Relaxed structures: ZnGaSnSb3

One point defect at a time was put into ZnGaSnSb3: Sn-on-Ga antisite; Sb-on-Sn antisite; Sb vacancy (next to 2 Sn and 2 Zn). The perfect cell has 30 atoms. Its lattice was held, and the atoms relaxed.

A neutral Sn-on-Ga antisite in ZnGaSnSb3 (Imm2), 30-atom cell, relaxed in r2SCAN:
30
Lattice="8.863 -4.4539 0 4.4315 8.9079 0 -6.6473 -2.227 9.3471" pbc="T T T"
Zn 4.439 0.04 0.022
Zn 8.869 0.028 0.027
Zn 8.857 4.426 0.027
Zn 4.424 8.867 0.022
Sb 2.216 0 1.422
Sb 6.654 -0.021 1.433
Sb 6.632 4.45 1.423
Sb 2.231 4.458 1.423
Sb 11.072 4.474 1.433
Sn 2.254 -2.229 3.143
Sn 2.178 2.229 3.143
Sn 6.673 2.219 3.139
Sn 2.19 6.689 3.139
Sn 6.647 -2.227 3.185
Sb 0.006 -2.093 4.869
Sb 4.426 2.093 4.869
Sb 8.863 2.227 4.943
Sb 4.433 -2.246 4.955
Sb -0.002 2.246 4.955
Ga 4.481 -4.466 6.457
Ga 4.42 -0.053 6.506
Ga 0.012 0.053 6.506
Ga -0.049 4.466 6.457
Sn 4.432 4.454 6.481
Sb -2.199 0.003 7.948
Sb -2.232 4.451 7.948
Sb 2.354 -4.459 8.044
Sb 2.216 0 7.96
Sb 2.078 4.459 8.044
Zn -2.216 2.227 9.328

A neutral Sn-on-Ga antisite in ZnGaSnSb3 (Imm2), 30-atom cell, relaxed in PBEsol:
30
Lattice="8.8289 -4.4355 0 4.4144 8.8709 0 -6.6216 -2.2177 9.2836" pbc="T T T"
Zn 4.425 0.041 0.024
Zn 8.832 0.027 0.029
Zn 8.826 4.408 0.029
Zn 4.404 8.83 0.024
Sb 2.207 0 1.392
Sb 6.628 -0.021 1.41
Sb 2.222 4.438 1.393
Sb 6.607 4.432 1.393
Sb 11.03 4.457 1.41
Sn 2.245 -2.219 3.115
Sn 2.169 2.219 3.115
Sn 6.649 2.213 3.113
Sn 2.18 6.658 3.113
Sn 6.622 -2.218 3.163
Sb 0.005 -2.083 4.838
Sb 4.409 2.083 4.838
Sb 4.414 -2.234 4.926
Sb 0 2.234 4.926
Sb 8.829 2.218 4.915
Ga 4.461 -4.446 6.415
Ga -0.047 4.446 6.415
Sn 4.414 4.435 6.442
Ga 4.403 -0.05 6.467
Ga 0.011 0.05 6.467
Sb -2.193 0.004 7.904
Sb 2.207 0 7.918
Sb -2.222 4.432 7.904
Sb 2.347 -4.441 8.005
Sb 2.067 4.441 8.005
Zn -2.207 2.218 9.265

A neutral Sb-on-Sn antisite in ZnGaSnSb3 (Imm2), 30-atom cell, relaxed in r2SCAN:
30
Lattice="8.863 -4.4539 0 4.4315 8.9079 0 -6.6473 -2.227 9.3471" pbc="T T T"
Zn 0 0 0.005
Sb 2.212 -0.003 1.441
Sb 6.648 -0.04 1.38
Sb 2.216 4.454 1.446
Sb 6.647 4.494 1.38
Sb 11.082 4.457 1.441
Sn 2.213 -2.229 3.17
Sn 6.65 -2.225 3.17
Sn 2.215 2.225 3.172
Sb 6.647 2.227 3.168
Sn 2.216 6.683 3.172
Sb -0.004 -2.226 4.946
Sb 4.432 -2.227 4.94
Sb 0.004 2.226 4.946
Sb 4.394 2.228 4.994
Sb 8.901 2.226 4.994
Ga 4.428 -4.433 6.491
Ga 0 0 6.472
Ga 4.435 -0.021 6.491
Ga -0.002 4.434 6.492
Ga 4.433 4.474 6.492
Sb -2.212 0 7.941
Sb 2.212 0 7.941
Sb 2.215 -4.457 7.957
Sb -2.215 4.457 7.957
Sb 2.216 4.454 7.957
Zn -2.24 -2.219 9.337
Zn 2.24 -2.223 9.333
Zn -2.24 2.223 9.333
Zn 2.24 2.219 9.337

A neutral Sb-on-Sn antisite in ZnGaSnSb3 (Imm2), 30-atom cell, relaxed in PBEsol:
30
Lattice="8.8289 -4.4355 0 4.4144 8.8709 0 -6.6216 -2.2177 9.2836" pbc="T T T"
Zn 0 0 0.008
Sb 2.203 -0.008 1.412
Sb 6.623 -0.031 1.355
Sb 2.207 4.435 1.418
Sb 11.04 4.444 1.412
Sb 6.621 4.467 1.355
Sn 2.201 -2.224 3.144
Sn 6.628 -2.211 3.144
Sn 2.212 2.213 3.143
Sb 6.622 2.218 3.146
Sn 2.203 6.658 3.143
Sb -0.009 -2.217 4.917
Sb 4.414 -2.218 4.909
Sb 0.009 2.217 4.917
Sb 4.383 2.218 4.966
Sb 8.861 2.218 4.966
Ga 4.406 -4.411 6.45
Ga 0 0 6.428
Ga 4.423 -0.025 6.45
Ga -0.002 4.414 6.451
Ga 4.416 4.457 6.451
Sb 2.203 -4.437 7.919
Sb -2.204 -0.002 7.894
Sb 2.204 0.002 7.894
Sb -2.203 4.437 7.919
Sb 2.207 4.435 7.916
Zn -2.231 -2.208 9.276
Zn 2.231 -2.209 9.272
Zn -2.231 2.209 9.272
Zn 2.231 2.208 9.276

A neutral Sb vacancy (next to 2 Sn and 2 Zn) in ZnGaSnSb3 (Imm2), 30-atom cell, relaxed in r2SCAN:
29
Lattice="8.863 -4.4539 0 4.4315 8.9079 0 -6.6473 -2.227 9.3471" pbc="T T T"
Zn 0 0.036 0.096
Zn 4.431 0 0.143
Zn 8.863 -0.036 0.096
Sb 2.204 -0.1 1.536
Sb 6.659 0.1 1.536
Sb 2.23 4.432 1.557
Sb 11.065 4.476 1.557
Sn 2.217 -2.669 2.943
Sn 6.646 2.669 2.943
Sn 6.6 -2.148 3.248
Sn 2.263 2.148 3.248
Sn 2.216 6.681 3.292
Sb 0.114 -2.252 4.91
Sb 4.314 -2.239 4.925
Sb 4.549 2.239 4.925
Sb 8.749 2.252 4.91
Sb 0 2.227 4.973
Ga 4.434 -4.458 6.478
Ga 0.016 -0.028 6.461
Ga 4.431 0 6.464
Ga -0.016 4.482 6.461
Ga 4.429 4.458 6.478
Sb -2.195 -0.08 7.947
Sb 2.195 4.534 7.947
Sb 2.216 -4.454 7.976
Sb 2.211 -0.061 7.96
Sb -2.211 4.515 7.96
Zn -2.515 2.211 9.106
Zn 2.515 2.243 9.106

A neutral Sb vacancy (next to 2 Sn and 2 Zn) in ZnGaSnSb3 (Imm2), 30-atom cell, relaxed in PBEsol:
29
Lattice="8.8289 -4.4355 0 4.4144 8.8709 0 -6.6216 -2.2177 9.2836" pbc="T T T"
Zn -0.006 0.038 0.104
Zn 8.835 -0.038 0.104
Zn 4.414 0 0.155
Sb 2.192 -0.115 1.52
Sb 6.637 0.115 1.52
Sb 2.226 4.411 1.54
Sb 11.017 4.46 1.54
Sn 2.211 -2.706 2.885
Sn 6.618 2.706 2.885
Sn 6.57 -2.132 3.229
Sn 2.259 2.132 3.229
Sn 2.207 6.653 3.276
Sb 0.135 -2.253 4.868
Sb 4.275 -2.233 4.887
Sb 0 2.218 4.949
Sb 4.554 2.233 4.887
Sb 8.694 2.253 4.868
Ga 4.418 -4.435 6.437
Ga 0.02 -0.038 6.414
Ga 4.414 0 6.421
Ga 4.411 4.435 6.437
Ga -0.02 4.473 6.414
Sb 2.207 -4.435 7.934
Sb -2.183 -0.089 7.9
Sb 2.203 -0.065 7.917
Sb -2.203 4.501 7.917
Sb 2.183 4.525 7.9
Zn -2.481 2.198 9.055
Zn 2.481 2.238 9.055
